Relaxed crystal structures

Cu2ZnSnTe2Se2 (C2), relaxed in r2SCAN:
{"group": "C2", "cell": {"a": 8.409, "b": 11.788, "c": 5.924, "beta": 135.26}, "sites": [["Cu", "2a", 0, 0, 0], ["Sn", "2a", 0, 0.507, 0], ["Cu", "2b", 0, 0.7742, 0.5], ["Zn", "2b", 0, 0.2708, 0.5], ["Te", "4c", 0.2377, 0.1426, 0.013], ["Se", "4c", 0.763, 0.8818, 0.5203]]}
